Relaxed structures from a DFT study of these cases:
- tetrakis(dimethylamido)hafnium adsorbed on a full inhibitor layer of bis(dimethylamino)dimethylsilane (bound by SiMe2(NMe2)2 + H* → SiC4H12N* + C2H7N; 1.7 per nm²) on amorphous HfO2 with 6.7 OH per nm²
- the reaction Hf(NMe2)4 → HfC8H24N4(H)* (in which the surface's O-H bond parts, with what it took from the surface in brackets; Hf(NMe2)4 = tetrakis(dimethylamido)hafnium) at a full inhibitor layer of bis(dimethylamino)dimethylsilane (bound by SiMe2(NMe2)2 + H* → SiC4H12N* + C2H7N; 1.7 per nm²) on amorphous HfO2 with 6.7 OH per nm²
- the reaction O-H* + Hf(NMe2)4 → O-Hf(NMe2)3* + HNMe2 (Hf(NMe2)4 = tetrakis(dimethylamido)hafnium) at a full inhibitor layer of bis(dimethylamino)dimethylsilane (bound by SiMe2(NMe2)2 + H* → SiC4H12N* + C2H7N; 1.7 per nm²) on amorphous HfO2 with 6.7 OH per nm²
- the reaction O-[C4H12NSi]* + Hf(NMe2)4 → O-Hf(NMe2)3* + [C4H12NSi]NMe2 (Hf(NMe2)4 = tetrakis(dimethylamido)hafnium) at a full inhibitor layer of bis(dimethylamino)dimethylsilane (bound by SiMe2(NMe2)2 + H* → SiC4H12N* + C2H7N; 1.7 per nm²) on amorphous HfO2 with 6.7 OH per nm²
- tetrakis(dimethylamido)hafnium adsorbed on a full inhibitor layer of bis(dimethylamino)dimethylsilane (bound by SiMe2(NMe2)2 + H* → SiC4H12N* + C2H7N; 1.7 per nm²), less one molecule per cell, on amorphous HfO2 with 6.7 OH per nm²
- the reaction O-H* + Hf(NMe2)4 → O-Hf(NMe2)3* + HNMe2 (Hf(NMe2)4 = tetrakis(dimethylamido)hafnium) at a full inhibitor layer of bis(dimethylamino)dimethylsilane (bound by SiMe2(NMe2)2 + H* → SiC4H12N* + C2H7N; 1.7 per nm²), less one molecule per cell, on amorphous HfO2 with 6.7 OH per nm²
- the reaction Hf(NMe2)4 → HfC8H24N4(H)* (in which the surface's O-H bond parts, with what it took from the surface in brackets; Hf(NMe2)4 = tetrakis(dimethylamido)hafnium) at a full inhibitor layer of bis(dimethylamino)dimethylsilane (bound by SiMe2(NMe2)2 + H* → SiC4H12N* + C2H7N; 1.7 per nm²), less one molecule per cell, on amorphous HfO2 with 6.7 OH per nm²
- the reaction O-[C4H12NSi]* + Hf(NMe2)4 → O-Hf(NMe2)3* + [C4H12NSi]NMe2 (Hf(NMe2)4 = tetrakis(dimethylamido)hafnium) at a full inhibitor layer of bis(dimethylamino)dimethylsilane (bound by SiMe2(NMe2)2 + H* → SiC4H12N* + C2H7N; 1.7 per nm²), less one molecule per cell, on amorphous HfO2 with 6.7 OH per nm²

They can include metastable forms and reference structures, such as a clean host or a free molecule. Learned potentials proposed many of the starting structures, and made any amorphous part.

A slab (C10H42Hf29N4O63Si), relaxed in r2SCAN+rVV10 with the first 49 atoms held:
149
Lattice="11.0452 0 0 -0.3012 10.8186 0 0 0 30" pbc="T T F"
H 3.936 6.808 6
O 4.147 7.473 6.655
H 0.503 1.544 7.021
H 2.618 3.776 7.005
O 1.034 0.885 7.479
O 1.971 3.436 7.627
H 6.892 8.544 7.691
O 1.544 9.102 7.87
O 9.528 8.735 8.066
Hf 3.057 7.979 8.209
H 4.377 10.627 8.22
O 2.018 6.307 8.3
O 4.565 9.685 8.312
O 6.901 8.257 8.61
Hf -0.088 9.996 8.559
O 10.165 4.413 8.75
Hf 2.333 1.742 8.914
O 4.261 1.958 8.916
Hf 1.026 4.792 8.981
H 6.879 6.044 8.958
O 9.872 0.572 9.287
O 6.962 5.309 9.578
O 7.571 2.533 9.751
Hf 8.725 8.243 9.782
O 1.72 0.124 9.932
Hf 5.617 9.168 10.042
O 1.548 3.061 10.13
Hf 8.717 4.309 10.109
O 3.958 7.954 10.117
Hf 5.618 2.347 10.356
O 9.403 6.454 10.389
O 10.53 9.066 10.431
O 5.564 0.263 10.567
Hf 8.797 1.012 10.78
O 7.66 9.826 10.836
O 0.983 5.385 10.872
O 5.046 4.194 10.951
O 6.887 7.56 10.973
O 9.74 2.813 11.216
Hf 6.206 5.764 11.69
O 1.466 8.172 11.661
Hf 0.733 10.249 11.7
Hf -0.152 6.857 11.828
Hf 0.517 3.438 11.92
O 7.726 4.499 11.956
O 4.279 2.079 12.061
O 6.846 1.814 12.203
Hf 3.387 7.977 12.179
O 5.192 9.052 12.168
O 9.987 0.162 12.252
O 1.005 1.484 12.358
O 4.168 6.128 12.354
O 2.786 10.205 12.547
Hf 5.183 0.317 12.621
O 10.287 5.043 12.596
Hf 4.038 3.952 12.842
O 9.394 8.101 12.798
Hf 7.365 8.685 12.75
O 2.058 4.002 13.147
O 6.74 6.884 13.475
O 6.714 10.463 13.487
Hf 7.478 3.153 13.607
O 5.805 4.302 13.625
O 0.472 9.865 13.767
O 0.374 6.896 13.912
Hf 10.781 1.049 13.988
O -0.066 3.14 14.201
O 3.014 8.162 14.234
O 8.859 1.732 14.27
O 4.485 0.113 14.496
Hf 10.235 5.149 14.576
Hf 10.114 8.583 14.736
Hf 2.321 10.133 14.726
O 3.827 2.716 14.827
O 8.286 4.704 14.845
O 7.925 8.743 14.855
H 5.709 4.953 15.005
O 3.311 5.177 15.016
Hf 7.889 0.158 15.148
O 1.54 1.206 15.089
O 6.555 1.904 15.058
Hf 1.885 3.279 15.098
Hf 2.03 6.696 15.243
Hf 7.444 6.685 15.4
O 9.603 10.505 15.366
O 9.489 6.83 15.632
O 0.784 5.027 15.762
O 5.809 5.434 15.893
Hf 4.863 1.456 16.003
O 1.003 8.525 16.017
O 6.522 0.038 16.731
O 3.149 10.764 16.66
Hf 4.097 5.002 16.965
O 2.815 6.691 17.109
O 6.902 7.547 17.118
H 6.074 9.983 17.123
O 2.409 3.666 17.177
O 4.92 3.021 17.373
H 1.648 4.202 17.448
H 0.832 0.165 17.469
H 2.952 10.349 17.547
H 7.872 2.976 17.589
H 6.32 7.085 17.736
H 10.153 0.246 17.829
H 7.709 4.709 17.858
H 4.482 8.339 17.943
H 5.596 3.124 18.135
Hf 1.324 8.146 18.066
C -0.214 10.781 18.244
H 9.841 6.281 18.258
C 7.823 3.749 18.366
H 10.738 4.773 18.499
O 5.022 5.57 18.654
N -0.194 9.394 18.67
H 8.771 3.753 18.914
C 10.531 5.767 18.935
C 4.273 8.863 18.875
H 4.917 9.756 18.931
N 2.869 9.242 18.953
H 0.29 0.643 19.088
N 0.688 6.532 19.122
H 8.792 9.298 19.147
N 6.69 3.509 19.26
H 7.076 1.45 19.399
C 9.779 9.152 19.613
H 1.91 4.883 19.668
H 7.681 6.617 19.711
H 4.571 8.204 19.703
Si 5.863 4.94 19.897
H 10.003 5.593 19.886
H 3.538 0.21 20.032
C 1.629 5.893 20.012
H 9.827 8.134 19.999
C 6.898 2.306 20.06
H 2.556 6.473 20.081
C 2.66 10.094 20.118
H 1.607 10.347 20.228
C 7.074 6.206 20.521
H 9.837 9.843 20.47
H 6.018 2.09 20.664
H 7.767 2.396 20.726
H 4.034 3.591 20.89
H 1.225 5.785 21.031
H 6.542 7.043 20.982
H 2.992 9.595 21.041
C 4.722 4.361 21.248
H 7.748 5.789 21.274
H 4.118 5.202 21.596
H 5.262 3.964 22.11

A slab (C12H49Hf29N5O63Si), relaxed in r2SCAN+rVV10 with the first 49 atoms held:
159
Lattice="11.0452 0 0 -0.3012 10.8186 0 0 0 30" pbc="T T F"
H 3.936 6.808 6
O 4.147 7.473 6.655
H 0.503 1.544 7.021
H 2.618 3.776 7.005
O 1.034 0.885 7.479
O 1.971 3.436 7.627
H 6.892 8.544 7.691
O 1.544 9.102 7.87
O 9.528 8.735 8.066
Hf 3.057 7.979 8.209
H 4.377 10.627 8.22
O 2.018 6.307 8.3
O 4.565 9.685 8.312
O 6.901 8.257 8.61
Hf -0.088 9.996 8.559
O 10.165 4.413 8.75
Hf 2.333 1.742 8.914
O 4.261 1.958 8.916
Hf 1.026 4.792 8.981
H 6.879 6.044 8.958
O 9.872 0.572 9.287
O 6.962 5.309 9.578
O 7.571 2.533 9.751
Hf 8.725 8.243 9.782
O 1.72 0.124 9.932
Hf 5.617 9.168 10.042
O 1.548 3.061 10.13
Hf 8.717 4.309 10.109
O 3.958 7.954 10.117
Hf 5.618 2.347 10.356
O 9.403 6.454 10.389
O 10.53 9.066 10.431
O 5.564 0.263 10.567
Hf 8.797 1.012 10.78
O 7.66 9.826 10.836
O 0.983 5.385 10.872
O 5.046 4.194 10.951
O 6.887 7.56 10.973
O 9.74 2.813 11.216
Hf 6.206 5.764 11.69
O 1.466 8.172 11.661
Hf 0.733 10.249 11.7
Hf -0.152 6.857 11.828
Hf 0.517 3.438 11.92
O 7.726 4.499 11.956
O 4.279 2.079 12.061
O 6.846 1.814 12.203
Hf 3.387 7.977 12.179
O 5.192 9.052 12.168
O 9.969 0.161 12.261
O 4.18 6.121 12.337
O 0.997 1.482 12.35
O 2.798 10.19 12.523
Hf 5.133 0.306 12.625
O 10.312 5.06 12.614
Hf 7.347 8.703 12.727
Hf 4.033 3.976 12.828
O 9.387 8.098 12.768
O 2.067 3.947 13.132
O 6.735 6.893 13.461
O 6.699 10.476 13.453
Hf 7.473 3.14 13.607
O 5.803 4.29 13.617
O 0.464 9.875 13.755
Hf 10.787 1.073 13.976
O 0.369 6.941 13.973
O -0.062 3.162 14.211
O 3.002 8.116 14.243
O 8.863 1.754 14.284
O 4.496 0.023 14.525
Hf 10.26 5.18 14.596
Hf 10.099 8.578 14.666
O 8.307 4.723 14.81
O 7.936 8.765 14.809
Hf 2.295 10.086 14.781
O 3.838 2.694 14.912
H 5.776 4.916 14.919
O 3.28 5.163 14.971
Hf 7.871 0.165 15.109
O 1.512 1.213 15.108
O 6.529 1.864 15.066
Hf 1.89 3.302 15.102
Hf 2.066 6.746 15.442
Hf 7.432 6.701 15.36
O 9.607 10.514 15.351
O 9.468 6.864 15.637
O 0.798 5.041 15.811
O 5.873 5.386 15.828
Hf 4.821 1.35 16.026
O 1.166 8.753 16.099
O 3.013 10.692 16.749
O 6.223 10.728 16.678
H 10.71 10.736 16.753
Hf 4.197 4.89 16.89
H 6.149 9.789 16.93
O 6.739 7.654 16.997
O 3.055 6.533 17.137
O 2.462 3.618 17.176
H 10.377 1.964 17.344
O 5.014 2.894 17.417
H 8.16 2.98 17.388
H 0.121 7.018 17.363
H 1.742 4.192 17.476
H 7.762 4.682 17.503
H 6.212 7.111 17.603
N 0.064 0.019 17.768
H 1.05 1.883 17.829
H 9.482 9.199 17.944
C 0.058 1.472 18.005
H 8.692 10.794 17.98
H 5.771 3.024 18.065
C 8.059 3.815 18.093
H 3.945 7.94 18.135
Hf 1.787 9.675 18.119
C 9.577 10.226 18.297
C 0.089 6.982 18.447
H 9.043 4.014 18.544
O 5.237 5.493 18.544
H 5.059 10.155 18.521
H 10.072 6.873 18.723
H 0.598 6.056 18.774
N 3.73 8.562 18.924
H 4.101 1.009 18.971
H 10.814 1.678 19.034
N 0.675 8.156 19.046
N 7.038 3.523 19.093
H 7.549 1.497 19.277
H 5.803 8.771 19.346
C 4.9 9.385 19.266
H 7.842 6.729 19.394
H 9.6 10.212 19.386
H 2.967 2.195 19.594
N 2.292 0.191 19.697
C 3.356 1.176 19.745
Si 6.175 4.925 19.736
H 2.771 6.884 19.749
C 7.4 2.378 19.913
C 3.466 7.659 20.058
H 4.713 9.869 20.225
C 7.391 6.241 20.262
H 4.399 7.198 20.39
H 8.332 2.54 20.477
C 0.395 8.093 20.469
H 6.604 2.148 20.621
H 3.874 1.163 20.719
H 10.36 8.192 20.673
H 0.131 10.756 20.673
C 1.361 0.5 20.763
H 1.104 1.571 20.77
H 4.527 3.487 20.902
H 8.198 5.822 20.871
H 6.903 7.019 20.856
H 0.7 7.122 20.893
H 3.042 8.236 20.88
H 0.919 8.865 21.027
C 5.169 4.324 21.184
H 4.518 5.127 21.539
H 1.789 0.279 21.754
H 5.791 4.01 22.025

A slab (C4H25Hf28NO63Si), relaxed in r2SCAN+rVV10 with the first 49 atoms held:
122
Lattice="11.0452 0 0 -0.3012 10.8186 0 0 0 30" pbc="T T F"
H 3.936 6.808 6
O 4.147 7.473 6.655
H 0.503 1.544 7.021
H 2.618 3.776 7.005
O 1.034 0.885 7.479
O 1.971 3.436 7.627
H 6.892 8.544 7.691
O 1.544 9.102 7.87
O 9.528 8.735 8.066
Hf 3.057 7.979 8.209
H 4.377 10.627 8.22
O 2.018 6.307 8.3
O 4.565 9.685 8.312
O 6.901 8.257 8.61
Hf -0.088 9.996 8.559
O 10.165 4.413 8.75
Hf 2.333 1.742 8.914
O 4.261 1.958 8.916
Hf 1.026 4.792 8.981
H 6.879 6.044 8.958
O 9.872 0.572 9.287
O 6.962 5.309 9.578
O 7.571 2.533 9.751
Hf 8.725 8.243 9.782
O 1.72 0.124 9.932
Hf 5.617 9.168 10.042
O 1.548 3.061 10.13
Hf 8.717 4.309 10.109
O 3.958 7.954 10.117
Hf 5.618 2.347 10.356
O 9.403 6.454 10.389
O 10.53 9.066 10.431
O 5.564 0.263 10.567
Hf 8.797 1.012 10.78
O 7.66 9.826 10.836
O 0.983 5.385 10.872
O 5.046 4.194 10.951
O 6.887 7.56 10.973
O 9.74 2.813 11.216
Hf 6.206 5.764 11.69
O 1.466 8.172 11.661
Hf 0.733 10.249 11.7
Hf -0.152 6.857 11.828
Hf 0.517 3.438 11.92
O 7.726 4.499 11.956
O 4.279 2.079 12.061
O 6.846 1.814 12.203
Hf 3.387 7.977 12.179
O 5.192 9.052 12.168
O 9.959 0.165 12.263
O 0.984 1.48 12.341
O 4.174 6.114 12.331
O 2.793 10.18 12.549
Hf 5.155 0.3 12.637
O 10.296 5.039 12.596
Hf 7.387 8.698 12.741
Hf 4.031 3.993 12.781
O 9.411 8.092 12.797
O 2.085 3.897 13.155
O 6.74 6.889 13.464
O 6.696 10.46 13.485
Hf 7.486 3.13 13.605
O 5.787 4.263 13.603
O 0.453 9.906 13.73
O 0.397 6.868 13.92
Hf 10.79 1.062 13.989
O -0.07 3.155 14.224
O 3.019 8.111 14.244
O 8.864 1.729 14.263
O 4.441 0.137 14.528
Hf 10.231 5.154 14.582
O 8.286 4.704 14.809
Hf 10.163 8.599 14.756
O 7.942 8.765 14.838
Hf 2.256 10.092 14.757
H 5.792 4.899 14.9
O 3.207 5.208 15.022
Hf 7.911 0.135 15.138
O 1.571 1.225 15.07
O 6.567 1.875 15.08
Hf 1.864 3.326 15.145
O 3.896 2.858 15.202
Hf 7.433 6.705 15.37
Hf 1.932 6.805 15.374
O 9.628 10.521 15.395
O 9.471 6.842 15.622
O 0.75 5.045 15.825
O 5.874 5.337 15.825
O 0.997 8.622 15.864
Hf 4.925 1.36 16.077
O 3.116 10.711 16.708
O 6.25 10.735 16.716
Hf 4.201 4.669 16.793
O 6.684 7.633 16.982
H 6.146 9.815 17.021
O 2.371 3.576 17.23
O 2.962 6.452 17.181
H 2.501 10.806 17.441
H 6.091 7.122 17.549
O 5.041 2.82 17.553
H 1.692 4.158 17.593
H 7.554 4.564 17.577
H 8.216 2.96 17.855
H 3.144 6.952 17.979
H 5.717 2.993 18.289
C 7.921 3.891 18.353
O 5.021 5.457 18.485
H 8.814 4.33 18.817
N 6.859 3.628 19.324
H 7.607 6.79 19.471
H 7.596 1.73 19.831
Si 5.887 5.036 19.787
C 7.284 2.657 20.325
C 6.988 6.446 20.303
H 6.395 7.301 20.637
H 8.134 3.015 20.923
H 4.198 3.606 20.895
H 6.463 2.419 21
H 7.649 6.159 21.125
C 4.766 4.497 21.174
H 4.045 5.292 21.379
H 5.299 4.289 22.103

A slab (C12H49Hf29N5O63Si), relaxed in r2SCAN+rVV10 with the first 49 atoms held:
159
Lattice="11.0452 0 0 -0.3012 10.8186 0 0 0 30" pbc="T T F"
H 3.936 6.808 6
O 4.147 7.473 6.655
H 0.503 1.544 7.021
H 2.618 3.776 7.005
O 1.034 0.885 7.479
O 1.971 3.436 7.627
H 6.892 8.544 7.691
O 1.544 9.102 7.87
O 9.528 8.735 8.066
Hf 3.057 7.979 8.209
H 4.377 10.627 8.22
O 2.018 6.307 8.3
O 4.565 9.685 8.312
O 6.901 8.257 8.61
Hf -0.088 9.996 8.559
O 10.165 4.413 8.75
Hf 2.333 1.742 8.914
O 4.261 1.958 8.916
Hf 1.026 4.792 8.981
H 6.879 6.044 8.958
O 9.872 0.572 9.287
O 6.962 5.309 9.578
O 7.571 2.533 9.751
Hf 8.725 8.243 9.782
O 1.72 0.124 9.932
Hf 5.617 9.168 10.042
O 1.548 3.061 10.13
Hf 8.717 4.309 10.109
O 3.958 7.954 10.117
Hf 5.618 2.347 10.356
O 9.403 6.454 10.389
O 10.53 9.066 10.431
O 5.564 0.263 10.567
Hf 8.797 1.012 10.78
O 7.66 9.826 10.836
O 0.983 5.385 10.872
O 5.046 4.194 10.951
O 6.887 7.56 10.973
O 9.74 2.813 11.216
Hf 6.206 5.764 11.69
O 1.466 8.172 11.661
Hf 0.733 10.249 11.7
Hf -0.152 6.857 11.828
Hf 0.517 3.438 11.92
O 7.726 4.499 11.956
O 4.279 2.079 12.061
O 6.846 1.814 12.203
Hf 3.387 7.977 12.179
O 5.192 9.052 12.168
O 9.962 0.166 12.261
O 0.991 1.48 12.347
O 4.184 6.122 12.335
Hf 5.153 0.298 12.634
O 10.289 5.041 12.59
O 2.794 10.187 12.559
Hf 7.39 8.694 12.739
Hf 4.041 3.986 12.819
O 9.411 8.097 12.805
O 2.077 3.928 13.127
O 6.753 6.889 13.461
O 6.714 10.465 13.469
Hf 7.503 3.148 13.578
O 5.816 4.283 13.611
O 0.457 9.911 13.731
O 0.392 6.87 13.925
Hf 10.782 1.062 13.987
O -0.069 3.161 14.197
O 8.864 1.737 14.276
O 3.034 8.118 14.258
O 4.492 0.051 14.55
Hf 10.259 5.171 14.574
O 8.306 4.729 14.794
Hf 10.184 8.594 14.759
Hf 2.263 10.064 14.751
H 5.796 4.929 14.904
O 7.931 8.756 14.855
O 3.88 2.79 14.967
O 3.257 5.198 14.953
Hf 7.903 0.137 15.128
O 1.534 1.236 15.088
O 6.57 1.892 15.068
Hf 1.87 3.307 15.088
Hf 7.468 6.707 15.364
Hf 1.984 6.785 15.432
O 9.619 10.518 15.394
O 9.499 6.844 15.647
O 0.779 5.015 15.823
O 5.873 5.395 15.82
O 1.009 8.634 15.859
Hf 4.882 1.426 15.991
O 3.325 0.059 16.702
O 6.219 10.754 16.7
H 7.749 3.001 16.847
Hf 4.158 4.868 16.799
H 6.094 9.835 16.986
O 6.814 7.542 17.091
H 2.594 0.409 17.223
O 2.457 3.553 17.171
O 2.935 6.436 17.168
O 5.053 2.918 17.501
H 9.315 3.512 17.511
H 1.743 4.134 17.472
H 7.929 4.629 17.458
C 8.222 3.597 17.631
H 6.197 6.962 17.564
H 5.84 3.076 18.051
H 7.454 1.139 18.428
H 4.864 8.637 18.446
H 3.283 9.415 18.37
O 5.142 5.542 18.53
H 3.074 7.119 18.608
H 9.087 1.485 19.027
N 7.767 3.159 18.952
H 8.022 6.366 18.963
C 3.967 8.87 19.023
C 8.021 1.732 19.151
H 9.632 5.728 19.255
H 7.15 8.368 19.383
N 3.354 7.618 19.5
H 3.087 3.941 19.655
C 8.647 5.875 19.712
H 1.466 8.557 19.689
H 4.248 9.497 19.871
H 7.719 1.414 20.149
H 5.433 2.812 20.261
Si 8.015 4.235 20.281
Hf 4.9 6.138 20.302
C 2.133 7.902 20.26
H 1.601 4.52 20.427
C 6.938 8.635 20.42
H 6.519 9.653 20.421
H 1.614 6.97 20.479
C 2.634 4.183 20.62
H 8.771 6.561 20.551
H 10.138 3.195 20.924
N 6.025 7.693 21.034
H 7.895 8.686 20.963
H 2.56 3.241 21.185
N 6.449 4.431 21.18
H 2.38 8.394 21.205
C 5.733 3.136 21.257
N 3.398 5.186 21.344
C 9.247 3.493 21.485
H 6.361 2.359 21.713
H 4.841 3.263 21.871
H 8.885 2.606 22.009
H 9.564 4.22 22.236
C 5.664 8.125 22.366
H 5.219 9.133 22.368
C 6.694 4.897 22.562
C 2.808 5.416 22.639
H 1.755 5.736 22.56
H 7.299 5.803 22.554
H 4.927 7.45 22.819
H 5.738 5.122 23.047
H 6.529 8.151 23.049
H 7.196 4.13 23.162
H 3.341 6.192 23.194
H 2.812 4.504 23.258

A slab (C6H31Hf29N3O63), relaxed in r2SCAN+rVV10 with the first 49 atoms held:
132
Lattice="11.0452 0 0 -0.3012 10.8186 0 0 0 30" pbc="T T F"
H 3.936 6.808 6
O 4.147 7.473 6.655
H 0.503 1.544 7.021
H 2.618 3.776 7.005
O 1.034 0.885 7.479
O 1.971 3.436 7.627
H 6.892 8.544 7.691
O 1.544 9.102 7.87
O 9.528 8.735 8.066
Hf 3.057 7.979 8.209
H 4.377 10.627 8.22
O 2.018 6.307 8.3
O 4.565 9.685 8.312
O 6.901 8.257 8.61
Hf -0.088 9.996 8.559
O 10.165 4.413 8.75
Hf 2.333 1.742 8.914
O 4.261 1.958 8.916
Hf 1.026 4.792 8.981
H 6.879 6.044 8.958
O 9.872 0.572 9.287
O 6.962 5.309 9.578
O 7.571 2.533 9.751
Hf 8.725 8.243 9.782
O 1.72 0.124 9.932
Hf 5.617 9.168 10.042
O 1.548 3.061 10.13
Hf 8.717 4.309 10.109
O 3.958 7.954 10.117
Hf 5.618 2.347 10.356
O 9.403 6.454 10.389
O 10.53 9.066 10.431
O 5.564 0.263 10.567
Hf 8.797 1.012 10.78
O 7.66 9.826 10.836
O 0.983 5.385 10.872
O 5.046 4.194 10.951
O 6.887 7.56 10.973
O 9.74 2.813 11.216
Hf 6.206 5.764 11.69
O 1.466 8.172 11.661
Hf 0.733 10.249 11.7
Hf -0.152 6.857 11.828
Hf 0.517 3.438 11.92
O 7.726 4.499 11.956
O 4.279 2.079 12.061
O 6.846 1.814 12.203
Hf 3.387 7.977 12.179
O 5.192 9.052 12.168
O 9.96 0.185 12.25
O 0.995 1.499 12.343
O 4.175 6.11 12.348
O 2.787 10.177 12.529
Hf 5.164 0.294 12.631
O 10.299 5.041 12.587
Hf 7.38 8.692 12.74
Hf 4.035 3.971 12.759
O 9.391 8.096 12.767
O 2.106 3.973 13.233
O 6.734 6.875 13.472
O 6.702 10.464 13.464
Hf 7.47 3.13 13.612
O 5.758 4.256 13.634
O 0.42 9.924 13.701
O 0.356 6.892 13.933
Hf 10.773 1.076 13.984
O -0.073 3.157 14.213
O 2.957 8.107 14.245
O 8.847 1.741 14.262
O 4.431 0.072 14.514
Hf 10.221 5.155 14.572
Hf 10.13 8.612 14.738
Hf 2.209 10.068 14.743
O 8.285 4.696 14.779
O 7.93 8.77 14.825
H 5.887 4.818 15.025
Hf 7.9 0.131 15.13
O 1.537 1.227 15.081
O 6.532 1.845 15.061
O 3.896 2.821 15.224
Hf 1.842 3.297 15.213
O 3.247 5.345 15.36
Hf 7.412 6.698 15.376
Hf 1.865 6.812 15.429
O 9.608 10.537 15.381
O 9.44 6.846 15.627
O 0.743 5.031 15.799
O 0.904 8.715 15.822
Hf 4.907 1.252 16.049
O 5.998 5.225 15.953
O 3.07 10.664 16.689
O 6.212 10.657 16.668
Hf 4.296 4.463 16.824
O 6.521 7.721 16.86
H 6.126 9.711 16.915
O 2.393 3.473 17.238
H 5.897 7.257 17.432
H 2.471 10.766 17.436
O 2.149 7.139 17.455
O 5.135 2.637 17.635
H 1.755 8.017 17.565
H 1.84 3.999 17.886
H 10.872 6.16 18.149
H 10.337 4.487 18.267
O 4.238 5.599 18.352
H 5.55 2.605 18.499
C 10.817 5.306 18.824
H 0.38 8.348 19.15
H 1.372 9.821 19.135
N 1.096 4.917 19.289
Hf 2.688 6.27 19.445
H 0.546 2.897 19.614
H 10.151 5.562 19.662
C 1.084 8.939 19.744
C 0.995 3.746 20.153
N 2.221 8.158 20.165
H 5.367 4.771 20.395
H 1.983 3.44 20.501
H 3.469 9.831 20.542
H 0.521 9.336 20.602
H 0.367 3.939 21.034
C 3.075 8.93 21.042
N 3.597 5.577 21.15
C 4.837 4.865 21.343
H 3.926 8.332 21.374
H 4.668 3.855 21.754
H 2.534 9.274 21.937
H 5.5 5.383 22.054
H 1.969 6.306 22.267
C 2.898 5.747 22.41
H 2.642 4.779 22.866
H 3.507 6.299 23.144
